Relaxed surfaces of Sb4Pb3O9 (R3c)

Miller indices refer to the conventional cell with roughly a = 11.7 Å, c = 15.4 Å. A slab's termination, or an adsorbate's site, needn't be the most stable one. Unless it was free, the lattice is the bulk crystal's, which may come from another functional.

A (01-12) slab (36 O, 12 Pb and 16 Sb atoms), relaxed in r2SCAN with the first 22 atoms held:
64
Lattice="8.4673 0 0 0 11.6737 0 0 0 26.6592" pbc="T T F"
O 1.767 7.139 11.651
O 6.001 10.372 11.651
O 6.228 1.386 11.905
O 1.994 4.451 11.905
Pb 4.831 0.004 13.33
Pb 0.598 5.833 13.33
O 4.093 7.089 13.782
O 8.327 10.421 13.782
O 0.24 1.528 14.072
O 4.474 4.308 14.072
Sb 7.24 2.854 14.199
Sb 3.006 2.982 14.199
Sb 3.014 8.697 14.205
Sb 7.248 8.813 14.205
O 1.401 7.647 14.673
O 5.634 9.864 14.673
O 5.864 1.563 14.767
O 1.63 4.274 14.767
Sb 0.014 0 15.3
Sb 4.247 5.837 15.3
O 6.2 6.113 15.385
O 1.967 11.398 15.385
Pb 6.309 5.656 7.145
O 4.178 1.381 7.63
O 0.017 4.721 7.671
O 4.553 10.218 7.822
O 0.788 7.279 7.925
Sb 3.511 3.184 8.049
Sb 3.408 8.63 7.981
Sb 7.998 2.786 8.109
Sb 8.145 8.901 8.065
O 6.111 3.898 8.504
O 6.586 7.436 8.49
O 1.654 2.574 8.574
O 1.792 9.631 8.558
Sb 4.359 0.058 9.041
O 6.313 0.3 9.215
Sb 0.458 5.883 9.238
O 2.397 5.528 9.285
O 3.81 8.362 9.903
O 3.885 2.984 9.983
O 8.066 9.076 10.025
O 8.028 2.818 10.071
Pb 6.018 8.111 10.736
Pb 5.959 3.575 10.825
Sb 7.263 0.025 10.916
Pb 1.758 2.321 10.855
Pb 1.794 9.403 10.864
Sb 3.161 5.844 11.082
O 3.211 2.471 16.145
O 7.739 8.94 16.135
O 7.636 3.081 16.155
O 3.351 8.823 16.154
Pb 5.522 2.357 17.05
Pb 1.266 3.641 16.994
Pb 1.277 8.082 16.988
Sb 2.721 0.096 17.149
Pb 5.451 9.365 17.051
Sb 6.679 5.87 17.298
O 5.319 4.486 17.471
O 1.299 1.33 17.825
O 5.574 7.345 17.856
O 1.484 10.345 17.957
Pb 8.226 11.55 18.435

A (11-20) slab (36 O, 12 Pb and 16 Sb atoms), relaxed in r2SCAN with the first 24 atoms held:
64
Lattice="8.4673 0 0 0.8403 12.2392 0 0 0 27.3588" pbc="T T F"
O 3.954 3.479 12.013
O 6.28 1.347 12.063
O 2.24 7.72 12.147
O 8.227 9.888 12.289
O 2.603 10.583 12.324
O 6.647 4.369 12.571
Pb 6.793 6.745 13.047
Pb 2.134 0.629 13.051
O 5.155 11.942 13.401
Sb 5.033 3.901 13.621
O 4.621 5.828 13.626
Sb 1.228 10.015 13.615
Sb 0.799 3.901 13.737
O 8.855 5.828 13.733
Sb 5.461 10.015 13.743
O 0.922 11.942 13.957
Pb 6.367 0.629 14.308
Pb 2.559 6.745 14.312
O 2.413 4.369 14.788
O 6.837 10.583 15.035
O 3.994 9.888 15.069
O 6.473 7.72 15.212
O 2.046 1.347 15.296
O 8.188 3.479 15.345
O 4.584 5.819 7.396
Pb 2.456 5.821 7.691
Sb 5.178 4.051 7.986
Pb 6.729 12.022 7.951
Sb 1.361 9.867 8.056
O 8.83 11.578 8.099
O 3.439 4.063 9.073
O 2.867 10.428 9.102
O 5.816 1.577 9.334
O 2.33 7.28 9.389
O 6.131 4.521 9.596
O 8.795 9.391 9.691
O 6.595 11.261 10.248
Pb 7.413 3.107 10.744
Pb 3.67 9.155 10.731
Sb 8.589 11.07 10.727
Sb 3.8 5.062 10.814
Sb 1.028 6.894 10.844
Sb 4.857 0.766 10.879
O 1.815 5.077 11.093
O 6.048 5.077 16.265
Sb 0.623 0.766 16.48
Sb 8.034 5.062 16.545
Sb 5.262 6.894 16.515
Pb 3.179 3.107 16.614
Pb 7.903 9.155 16.628
Sb 4.355 11.07 16.632
O 2.362 11.261 17.111
O 4.562 9.391 17.668
O 1.898 4.521 17.762
O 1.583 1.577 18.025
O 6.563 7.28 17.97
O 7.672 4.063 18.286
O 7.101 10.428 18.257
Sb 5.595 9.867 19.303
O 4.596 11.578 19.26
Sb 0.944 4.051 19.373
Pb 2.495 12.022 19.408
Pb 6.689 5.821 19.668
O 8.818 5.819 19.963

A (01-12) slab (36 O, 12 Pb and 16 Sb atoms), relaxed in r2SCAN with the first 24 atoms held:
64
Lattice="8.4673 0 0 0 11.6737 0 0 0 25.2342" pbc="T T F"
Pb 6.334 2.29 10.933
Pb 2.1 3.547 10.933
Pb 2.094 8.123 10.929
Pb 6.328 9.388 10.929
Sb 3.556 0.006 11.078
Sb 7.79 5.831 11.078
O 2.187 1.302 11.651
O 6.421 4.535 11.651
O 6.648 7.223 11.905
O 2.414 10.287 11.905
Pb 5.252 5.841 13.33
Pb 1.018 11.67 13.33
O 4.513 1.252 13.782
O 0.279 4.584 13.782
O 0.66 7.365 14.072
O 4.894 10.145 14.072
Sb 3.434 2.86 14.205
Sb 7.668 2.976 14.205
Sb 7.66 8.691 14.199
Sb 3.426 8.819 14.199
O 1.821 1.81 14.673
O 6.054 4.027 14.673
O 6.284 7.4 14.767
O 2.051 10.111 14.767
Pb 2.474 6.181 6.932
Pb 6.708 11.33 6.932
O 4.562 6.967 7.649
O 0.328 10.544 7.649
Sb 3.943 2.945 7.979
Sb 8.177 2.891 7.979
O 1.21 1.582 8.063
O 5.444 4.255 8.063
Sb 8.229 8.598 8.089
Sb 3.995 8.912 8.089
O 6.857 1.413 8.25
O 2.624 4.424 8.25
O 2.129 7.959 8.306
O 6.362 9.552 8.306
Sb 0.845 0.045 9.261
Sb 5.079 5.792 9.261
O 6.974 6.278 9.253
O 2.741 11.233 9.253
O 4.045 2.621 9.89
O 8.278 3.216 9.89
O 4.272 8.643 9.977
O 0.038 8.867 9.977
O 6.676 0.319 15.292
O 2.443 5.517 15.292
Sb 0.474 5.852 15.38
Sb 4.708 11.659 15.38
O 8.061 2.871 16.095
O 3.827 2.966 16.095
O 3.745 8.435 16.074
O 7.979 9.075 16.074
Pb 1.729 2.297 17.11
Pb 5.963 3.54 17.11
Pb 5.899 8.214 17.056
Pb 1.665 9.297 17.056
Sb 7.156 0.066 17.224
Sb 2.922 5.771 17.224
O 1.483 7.106 17.263
O 5.716 10.404 17.263
O 5.964 1.472 17.775
O 1.731 4.364 17.775

A (10-11) slab (36 O, 12 Pb and 16 Sb atoms), relaxed in r2SCAN with the first 32 atoms held:
64
Lattice="8.4673 0 0 -0.4201 8.4569 0 0 0 31.0086" pbc="T T F"
O -0.141 6.081 11.434
Sb 0.014 8.044 11.575
O 1.967 7.915 11.833
O 1.767 2.274 12.338
O 5.634 6.341 12.452
Sb 3.136 0.964 12.88
Sb 7.248 5.277 12.889
Sb 3.014 5.197 12.973
O 4.093 3.781 13.845
O 1.401 4.811 14.056
O 7.659 6.668 14.223
O 3.426 6.595 14.3
Pb 0.598 2.587 14.442
Pb 5.488 7.731 14.436
O 1.994 0.601 14.458
Pb 1.254 6.858 15.351
O 6.2 4.267 15.657
Sb 4.247 4.016 15.799
O 4.474 2.071 16.057
O 1.63 2.551 16.562
O 5.807 6.943 16.676
Sb 3.006 1.248 17.104
Sb 6.95 5.384 17.113
Sb 7.24 1.16 17.197
O 0.24 0.153 18.069
O 7.545 2.791 18.28
O 5.581 4.904 18.446
O 5.864 0.68 18.523
O 3.312 2.407 18.682
Pb 1.26 3.703 18.665
Pb 4.411 7.021 18.659
Pb 5.493 2.835 19.575
O 5.948 4.387 6.648
O 4.344 2.032 7.375
Sb 4.299 3.948 7.591
Sb 7.151 4.89 8.157
O 1.568 1.981 8.304
Sb 3.167 0.886 8.508
O 6.401 6.588 8.578
Sb 7.955 1.004 8.665
O 5.585 3.995 9.183
O 0.293 8.276 9.663
O 7.98 2.537 9.95
O 6.361 0.497 9.987
Pb 4.912 7.008 10.128
O 3.593 1.879 10.152
Pb 1.611 3.369 10.224
Pb 5.79 2.444 10.934
O 7.999 6.447 19.89
Sb -0.337 8.415 20.003
O 1.638 8.292 20.162
O 1.267 2.541 20.783
O 5.39 6.779 20.877
Sb 2.781 1.326 21.208
Sb 7.035 5.655 21.399
Sb 2.729 5.215 21.772
O 0.827 5.525 22.278
Pb 5.042 7.976 22.689
O 1.714 0.798 22.821
O 2.762 3.636 22.928
O 7.13 6.965 22.884
Pb 0.69 2.91 23.002
O 3.238 6.625 23.042
Pb 0.883 7.24 23.805

A (11-23) slab (54 O, 18 Pb and 24 Sb atoms), relaxed in r2SCAN with the first 43 atoms held:
96
Lattice="8.4673 0 0 -0.4201 18.5491 0 0 0 27.7326" pbc="T T F"
Sb 3.006 6.119 11.619
O 3.426 12.157 11.557
Sb 2.716 15.319 11.58
Sb 7.24 5.999 11.661
O 1.63 7.526 11.729
Sb 4.247 9.178 11.717
O 6.2 9.466 11.706
O 1.347 16.732 11.694
Pb 4.831 3.021 11.781
O 0.24 4.705 11.978
Pb 5.488 13.106 12.195
O 8.327 1.984 12.623
O 5.864 4.967 12.623
Pb 1.254 11.912 12.613
O 1.574 14.277 12.82
O 7.545 6.957 13.368
Sb 6.95 9.798 13.51
Sb 3.014 0.496 13.59
Sb 7.248 0.606 13.552
O 5.634 1.752 13.647
Sb 0.014 3.667 13.643
O 3.312 6.432 13.551
Pb 0.178 16.052 13.709
O 3.673 17.388 13.722
O 1.967 3.435 13.813
O 5.807 11.385 13.831
Pb 1.26 7.594 14.127
O 0.98 18.208 14.379
Pb 5.493 6.407 14.541
O 5.581 8.763 14.479
O 4.053 14.858 14.913
O 3.426 1.136 15.408
O 7.659 1.237 15.373
Sb 2.716 4.299 15.432
O 1.347 5.712 15.545
Sb 6.82 13.528 15.512
Sb 2.586 13.648 15.47
Pb 4.411 10.55 15.632
O 1.21 15.055 15.58
Sb 3.827 16.707 15.568
O 5.78 16.995 15.557
O -0.18 12.234 15.83
Pb 5.488 2.086 16.047
O 4.765 17.944 7.527
Sb -0.256 17.296 7.611
Pb 5.954 13.713 7.83
O 6.654 1.87 7.857
O -0.257 15.339 7.971
Sb 3.597 16.42 8.094
O 1.622 17.601 8.089
Sb 4.924 1.131 8.368
O 7.96 12.954 8.869
O 5.287 15.464 8.956
O 7.754 17.711 9.467
Sb 7.508 2.131 9.663
Sb 3.211 11.729 9.673
O 5.48 12.228 9.667
Pb 1.512 8.732 9.766
O 3.733 9.772 9.847
Sb -0.064 14.676 9.835
Sb 7.328 11.296 9.852
O 1.883 14.503 9.896
O 3.533 17.255 9.881
O 5.923 0.841 10.144
O 6.391 3.549 10.256
O 1.317 10.879 10.329
Pb 1.516 18.483 10.288
Pb 5.806 17.072 10.682
O 4.389 7.377 10.976
O 7.596 12.208 11.539
O 8.023 9.464 16.29
O 5.404 12.516 16.422
Pb 1.306 0.887 16.486
O 1.562 3.206 16.597
O 7.12 14.497 17.175
Sb 7.057 8.079 17.298
O 5.414 9.349 17.354
O 2.892 13.917 17.379
O 5.559 0.446 17.466
Sb 2.739 7.526 17.54
O 1.698 10.918 17.509
Sb 8.181 11.137 17.46
Sb 6.253 17.422 17.457
Pb 0.638 5.01 17.749
O 2.744 5.602 17.921
Pb 0.812 15.015 18.016
O 0.811 7.587 18.058
O 4.872 16.199 18.059
Pb 5.064 14.035 18.379
O 0.642 13.003 18.957
O 7.057 8.454 19.235
O 3.274 8.21 19.281
Sb 2.11 11.765 19.265
Pb 5.071 9.568 19.544
O 1.011 10.473 20.2
Pb 0.779 8.343 20.277
